Relaxed surfaces of BaGeO3 (C2/c)

Miller indices refer to the conventional cell with roughly a = 13.2 Å, b = 7.7 Å, c = 11.7 Å, beta = 111.7°. A slab's termination, or an adsorbate's site, needn't be the most stable one. Unless it was free, the lattice is the bulk crystal's, which may come from another functional.

A (11-1) slab (12 Ba, 12 Ge and 36 O atoms), relaxed in r2SCAN:
60
Lattice="7.6376 0 0 0.0677 11.7331 0 0 0 29.4302" pbc="T T F"
O 1.083 9.078 8.051
Ge 1.689 7.851 9.043
O 1.453 6.147 9.109
O 3.494 7.94 9.271
Ba 7.545 10.714 9.611
Ba 3.824 5.179 9.665
O 6.242 3.985 9.958
O 5.378 9.848 10.378
O 0.931 8.354 10.669
Ge 4.505 8.399 10.65
O 6.414 1.052 10.975
Ge 5.984 2.718 11.065
O 5.197 6.902 11.179
O 4.177 2.681 11.303
Ba 7.66 5.827 11.423
Ba 3.995 11.651 11.837
O 2.47 4.784 11.997
O 3.435 8.908 12.024
O 1.334 10.725 12.057
Ge 1.641 9.017 12.154
Ge 3.164 3.348 12.644
O 6.736 3.261 12.626
O 2.389 1.955 13.288
O 1.248 7.924 13.412
Ba 0.079 0.79 13.607
Ba 3.858 6.766 13.804
O 4.25 3.892 13.976
Ge 6.047 3.948 14.135
O 5.106 11.488 14.09
O 6.45 5.612 14.18
O 5.06 8.639 15.25
O 6.404 2.762 15.34
Ge 5.463 10.303 15.295
O 7.259 10.359 15.455
Ba 7.651 7.484 15.626
Ba 3.726 1.727 15.823
O 2.624 6.326 16.018
O 1.415 0.562 16.142
Ge 0.708 10.902 16.787
O 4.774 10.99 16.804
Ge 2.231 5.233 17.276
O 2.538 3.525 17.373
O 0.437 5.342 17.406
O 1.402 9.467 17.434
Ba 7.514 2.599 17.593
Ba 3.85 8.424 18.008
O 7.333 11.57 18.127
O 6.313 7.349 18.251
Ge 5.526 11.533 18.365
O 5.028 1.465 18.455
O 2.942 5.897 18.761
Ge 7.005 5.851 18.78
O 6.132 4.402 19.052
O 5.268 10.265 19.472
Ba 3.965 3.537 19.82
Ba 7.685 9.072 19.766
O 0.378 6.31 20.159
O 2.419 8.103 20.321
Ge 2.183 6.4 20.387
O 2.79 5.172 21.38

A (10-1) slab (12 Ba, 12 Ge and 36 O atoms), relaxed in r2SCAN:
60
Lattice="7.6519 0 0 0 14.037 0 0 0 26.4628" pbc="T T F"
O 6.727 5.458 8.03
O 4.751 12.477 8.03
Ba 5.932 0.489 9.033
Ba 5.546 7.507 9.033
Ge 7.301 4.532 9.321
Ge 4.177 11.55 9.321
O 1.441 4.567 9.575
O 2.385 11.585 9.575
O 6.933 2.88 9.719
O 4.545 9.899 9.719
O 3.325 6.806 9.848
O 0.501 13.824 9.848
Ge 2.504 5.524 10.636
Ge 1.322 12.542 10.636
Ba 1.783 2.048 10.77
O 6.606 5.439 10.775
Ba 2.043 9.067 10.77
O 4.872 12.457 10.775
O 4.502 1.14 11.332
O 6.976 8.159 11.332
O 3.268 4.328 11.624
O 0.558 11.346 11.624
O 1.473 6.45 11.811
O 2.353 13.468 11.811
Ge 7.34 6.576 11.935
Ge 4.138 13.595 11.935
Ba 5.612 3.39 12.295
Ba 5.866 10.408 12.295
O 0.677 2.457 12.976
O 3.149 9.475 12.976
O 6.974 5.928 13.487
O 4.503 12.947 13.487
Ba 2.04 4.995 14.168
Ba 1.786 12.014 14.168
Ge 0.312 1.809 14.527
Ge 3.514 8.827 14.527
O 6.179 1.935 14.652
O 5.299 8.954 14.652
O 4.384 4.057 14.839
O 7.094 11.076 14.839
O 0.676 0.226 15.131
O 3.15 7.244 15.131
O 1.046 2.946 15.688
Ba 5.869 6.337 15.693
O 2.78 9.965 15.688
Ba 5.609 13.355 15.693
Ge 5.147 2.861 15.827
Ge 6.33 9.88 15.827
O 4.327 1.579 16.615
O 7.151 8.598 16.615
O 0.719 5.505 16.744
O 3.107 12.523 16.744
O 6.211 3.818 16.887
O 5.266 10.837 16.887
Ge 0.351 3.853 17.141
Ge 3.475 10.872 17.141
Ba 2.106 0.878 17.43
Ba 1.72 7.896 17.43
O 0.925 2.927 18.433
O 2.901 9.945 18.433

A (110) slab (24 Ba, 24 Ge and 72 O atoms), relaxed in r2SCAN:
120
Lattice="11.6798 0 0 4.887 14.4723 0 0 0 28.7897" pbc="T T F"
O 3.877 8.192 8.093
Ba 15.283 10.707 8.076
O 1.474 0.375 8.151
O 6.84 7.187 8.628
O 9.357 14.431 8.777
Ge 5.366 7.974 8.934
Ge 2.918 0.683 8.978
Ba 6.185 1.904 9.118
Ba 8.647 9.127 9.101
O 5.887 9.733 9.096
O 10.509 11.028 9.138
O 3.38 2.431 9.199
O 8.116 3.827 9.179
O 13.451 10.255 9.586
O 11.056 2.89 9.884
Ge 11.781 10.328 10.028
Ba 11.436 0.26 10.066
Ge 9.377 3.101 10.078
Ba 13.767 7.216 10.105
O 8.761 1.37 10.243
O 11.284 8.596 10.219
O 4.717 11.948 10.176
Ge 3.525 3.475 10.633
O 2.508 4.848 10.604
O 4.844 7.391 10.563
Ge 5.953 10.799 10.561
O 2.447 0.103 10.683
O 7.637 10.959 10.847
O 5.243 3.61 10.884
Ba 7.064 5.582 10.973
Ba 9.533 12.909 10.984
O 8.897 7.626 11.275
O 6.453 0.341 11.371
O 11.794 11.11 11.649
Ge 8.134 0.534 11.703
O 9.256 3.948 11.691
Ge 10.572 7.757 11.666
O 11.732 6.547 12.003
O 5.314 9.879 11.968
O 2.935 2.563 12.086
O 14.175 13.787 12.067
Ba 12.112 3.939 12.236
Ge 4.716 8.174 12.181
Ge 2.327 0.883 12.282
Ba 14.531 11.25 12.313
O 3.021 8.334 12.447
O 0.631 1.032 12.583
O 8.211 1.656 13.111
O 10.64 8.881 13.068
O 5.889 7.407 13.16
O 3.487 0.094 13.276
Ge 8.745 3.38 13.308
Ge 11.196 10.584 13.27
Ba 5.411 2.165 13.444
Ba 7.816 9.428 13.42
O 7.305 4.255 13.637
O 9.777 11.485 13.597
O 12.615 10.505 14.235
O 10.171 3.262 14.258
Ba 10.459 0.477 14.403
Ba 12.9 7.615 14.387
O 13.188 4.829 14.531
O 15.631 12.059 14.554
O 4.375 3.836 15.153
O 6.789 11.079 15.193
Ba 6.269 5.927 15.346
Ba 8.75 13.135 15.37
Ge 2.935 4.711 15.482
O 8.193 7.998 15.514
Ge 5.371 11.98 15.52
O 5.79 0.684 15.63
O 3.468 6.435 15.679
O 5.926 13.683 15.722
O 11.048 7.06 16.207
O 13.546 14.23 16.342
Ge 9.353 7.209 16.508
Ba 13.716 11.314 16.477
Ba 11.247 4.153 16.554
Ge 11.85 14.39 16.608
O 8.745 5.528 16.703
O 14.071 8.777 16.722
O 11.628 1.545 16.786
O 11.252 12.685 16.822
Ge 1.108 0.334 17.124
O 2.424 4.143 17.099
Ge 3.546 7.558 17.087
O 4.773 11.454 17.141
O 5.226 7.75 17.418
O 2.782 0.465 17.515
Ba 4.615 2.51 17.817
Ba 7.033 9.654 17.805
O 6.437 4.481 17.905
O 8.93 11.605 17.942
O 9.233 7.989 18.107
O 6.836 0.701 18.227
O 9.171 3.244 18.185
Ge 8.155 4.616 18.156
Ge 10.614 11.765 18.229
O 2.919 6.721 18.546
O 11.85 10.616 18.614
O 5.283 13.968 18.571
Ba 9.592 0.875 18.684
Ge 2.303 4.991 18.712
Ba 11.924 7.831 18.723
Ge 4.785 12.236 18.762
O 12.304 5.201 18.906
O 14.796 12.308 19.203
O 3.564 4.265 19.61
O 8.3 5.661 19.59
Ba 5.494 6.187 19.672
O 6.058 11.535 19.651
O 10.68 12.831 19.694
Ba 7.92 13.437 19.689
Ge 8.762 7.409 19.812
Ge 6.314 0.118 19.855
O 7.21 8.133 20.012
O 4.84 0.905 20.162
O 10.206 7.716 20.639
Ba 12.964 11.857 20.714
O 12.69 14.372 20.696

A (100) slab (12 Ba, 12 Ge and 36 O atoms), relaxed in r2SCAN:
60
Lattice="7.6519 0 0 0 11.6798 0 0 0 28.084" pbc="T T F"
Ba 1.602 10.367 8.095
O 1 5.945 8.316
O 6.997 11.492 8.334
Ge 7.323 1.102 9.442
O 1.504 0.978 9.516
O 7.007 2.763 9.494
Ge 0.274 6.957 9.45
O 0.58 8.688 9.481
O 6.139 6.926 9.656
Ba 1.877 3.994 9.857
Ba 5.718 9.665 10.151
O 3.26 10.687 10.185
O 4.163 4.942 10.621
Ge 2.566 0.446 10.871
O 6.642 0.436 10.996
Ge 5.082 6.328 10.985
O 0.987 6.416 11.033
O 3.345 1.84 11.469
O 4.394 7.801 11.595
Ba 5.655 3.029 11.899
Ba 2.008 8.739 12.13
O 1.532 11.542 12.227
O 6.171 5.792 12.34
O 0.711 4.026 12.446
Ge 0.306 5.697 12.53
Ge 7.398 11.515 12.511
O 6.972 9.846 12.568
O 7.078 1.025 13.699
O 0.704 6.837 13.759
Ba 1.954 2.225 13.956
Ba 5.78 7.964 14.128
O 4.53 3.352 14.325
O 3.252 9.164 14.385
O 3.146 0.343 15.516
Ge 4.132 4.492 15.554
O 4.536 6.163 15.638
Ge 3.572 10.354 15.573
O 2.345 4.398 15.744
O 5.358 10.327 15.857
Ba 5.834 1.45 15.954
Ba 1.83 7.16 16.185
O 0.568 2.388 16.489
O 7.171 8.349 16.615
O 4.813 3.773 17.051
Ge 1.256 3.861 17.099
O 2.816 9.753 17.088
Ge 6.392 9.743 17.213
O 0.337 5.247 17.463
Ba 1.892 0.524 17.933
O 7.086 11.182 17.899
Ba 5.703 6.195 18.227
O 2.313 3.263 18.428
O 4.406 1.501 18.603
Ge 4.1 3.232 18.634
O 3.181 7.426 18.59
Ge 3.497 9.087 18.642
O 5.33 9.211 18.568
O 3.172 10.377 19.75
O 4.826 4.244 19.768
Ba 5.428 11.502 19.989

A (023) slab (24 Ba, 24 Ge and 72 O atoms), relaxed in r2SCAN with the first 55 atoms held:
120
Lattice="13.2204 0 0 2.2927 15.7961 0 0 0 29.1413" pbc="T T F"
Ge 5.531 3.709 12.169
Ge 1.715 11.411 12.402
Ge 5.029 11.363 12.351
O 5.551 5.319 12.767
O 4.078 2.945 12.915
O 6.983 2.921 12.89
O 1.247 5.168 12.858
O 9.853 5.229 12.917
O 7.819 0.268 13.238
O 12.121 0.422 13.157
O 5.699 12.693 13.21
Ba 3.445 14.454 13.2
O 3.204 0.323 13.302
O 14.304 12.749 13.275
Ba 7.751 14.358 13.313
Ba 12.208 14.406 13.256
O 10.002 12.594 13.356
O 12.271 7.787 13.596
O 1.92 10.095 13.622
O 4.825 10.071 13.598
O 3.352 7.698 13.746
O 7.656 7.848 13.655
Ge 7.188 1.605 14.11
Ge 3.874 1.653 14.161
Ge 3.372 9.307 14.344
Ba 3.299 5.177 14.526
O 9.982 9.131 14.511
O 5.531 1.106 14.631
Ba 7.757 5.118 14.571
Ba 12.214 5.059 14.615
Ge 12.141 0.929 14.797
Ge 8.326 8.631 15.031
Ge 11.639 8.583 14.98
O 12.161 2.539 15.395
O 0.373 0.141 15.519
O 10.689 0.165 15.544
O 3.242 2.449 15.545
O 7.858 2.388 15.486
O 12.309 9.913 15.839
Ba 10.055 11.674 15.828
O 7.803 13.438 15.786
O 7.694 9.969 15.903
Ba 5.598 11.626 15.885
Ba 14.361 11.578 15.941
O 3.502 13.284 15.867
O 12.107 13.339 15.931
O 3.392 9.814 15.984
O 5.661 5.007 16.225
O 11.435 7.291 16.226
O 1.045 5.068 16.284
O 8.53 7.315 16.251
O 9.962 4.918 16.375
Ge 2.87 14.621 16.739
Ge 12.777 14.669 16.79
Ge 9.982 6.527 16.973
O 12.177 6.516 7.813
O 12.234 13.243 8.501
O 6.812 14.887 9.119
O 9.863 14.905 9.295
Ba 12.247 10.839 9.444
Ge 12.209 6.574 9.46
Ge 11.52 14.253 9.654
Ge 8.229 14.614 10.013
O 13.619 5.728 10.321
O 12.243 8.147 10.317
Ba 3.682 1.353 10.392
O 10.738 5.887 10.367
O 12.306 15.61 10.448
O 5.528 3.205 10.538
Ba 7.84 1.576 10.568
Ba 11.922 1.538 10.715
O 1.176 2.843 10.833
O 9.904 3.088 10.803
O 8.465 13.083 10.983
O 10.121 10.598 11.118
O 14.127 10.589 11.149
O 11.344 13.096 11.06
O 5.794 0.097 11.243
O 5.692 10.35 11.161
Ge 13.837 4.359 11.443
Ge 10.534 4.539 11.486
Ge 9.895 12.222 11.651
Ba 10.123 8.116 11.807
Ba 14.246 7.89 11.911
O 12.158 3.938 12.037
O 3.364 12 12.015
Ba 5.65 7.978 12.072
Ba 9.897 2.379 16.859
Ba 5.407 2.262 17.139
Ba 1.273 2.355 17.101
O 3.389 6.303 17.179
O 14.423 14.095 17.228
Ge 7.851 13.89 17.438
Ge 5.037 5.723 17.666
Ge 1.721 5.822 17.7
O 3.649 15.452 18.015
O 11.984 15.56 18.045
O 9.283 13.019 18.118
O 6.385 13.143 18.124
O 7.995 15.461 18.196
O 5.694 7.185 18.323
O 1.126 7.323 18.343
Ba 3.625 8.722 18.312
Ba 12.078 8.591 18.5
Ba 7.727 8.786 18.493
O 10.024 7.062 18.598
O 10.142 10.35 18.586
O 3.334 2.073 18.673
O 5.436 10.557 18.675
O 4.828 4.389 18.824
O 1.932 4.477 18.856
Ge 9.479 11.721 19.411
Ge 6.163 11.923 19.485
Ge 3.36 3.588 19.618
Ba 10.254 14.905 19.718
Ba 5.472 15.364 19.683
O 7.812 11.231 19.821
O 10.353 12.629 20.561
O 5.496 12.928 20.67
O 3.392 3.386 21.264

A (001) slab (12 Ba, 12 Ge and 36 O atoms), relaxed in r2SCAN with the first 18 atoms held:
60
Lattice="7.6376 0 0 0.0286 13.2452 0 0 0 26.6687" pbc="T T F"
O 1.478 4.374 12.124
O 5.311 10.996 12.124
O 1.287 0.06 12.209
O 5.117 2.069 12.161
O 5.12 6.682 12.209
O 1.312 8.691 12.161
Ba 0.082 2.163 13.334
Ba 3.825 4.332 13.342
Ba 0.172 6.616 13.326
Ba 3.915 8.785 13.334
Ba 7.658 10.954 13.342
Ba 4.006 13.239 13.326
O 2.685 2.257 14.507
O 6.515 4.266 14.46
O 2.519 6.575 14.545
O 6.518 8.879 14.507
O 2.711 10.889 14.46
O 6.352 13.197 14.545
Ba 3.695 4.412 8.278
Ba 6.373 0.1 8.739
Ba 6.384 8.673 8.79
O 4.988 2.22 9.079
O 1.535 4.39 9.103
O 4.981 6.571 9.127
O 1.055 0.168 9.23
O 1.095 8.618 9.181
O 5.49 11.019 9.188
Ge 5.476 2.778 10.645
O 7.238 2.95 10.637
Ge 0.691 4.384 10.583
O 7.24 5.821 10.648
Ge 1.711 9.342 10.599
O 3.512 9.518 10.559
Ge 4.482 11.012 10.606
O 3.505 12.5 10.577
Ge 1.702 12.674 10.639
O 4.679 4.384 10.715
Ge 5.475 5.994 10.685
O 1.039 11.004 10.698
O 0.564 1.375 16.032
Ge 2.326 1.548 16.024
Ge 6.128 4.897 16.029
O 6.792 6.566 15.97
Ge 2.355 11.577 15.984
O 0.59 11.749 16.021
O 3.152 13.187 15.954
O 4.325 5.071 16.092
Ge 3.348 6.559 16.062
O 4.319 8.053 16.109
Ge 6.12 8.229 16.069
Ge 7.139 13.187 16.085
O 6.746 4.157 17.439
O 2.341 6.551 17.481
O 6.735 8.953 17.487
O 2.849 10.999 17.542
O 2.814 2.105 17.589
O 6.295 13.18 17.566
Ba 1.429 4.226 17.93
Ba 1.447 8.898 17.879
Ba 4.135 13.159 18.391
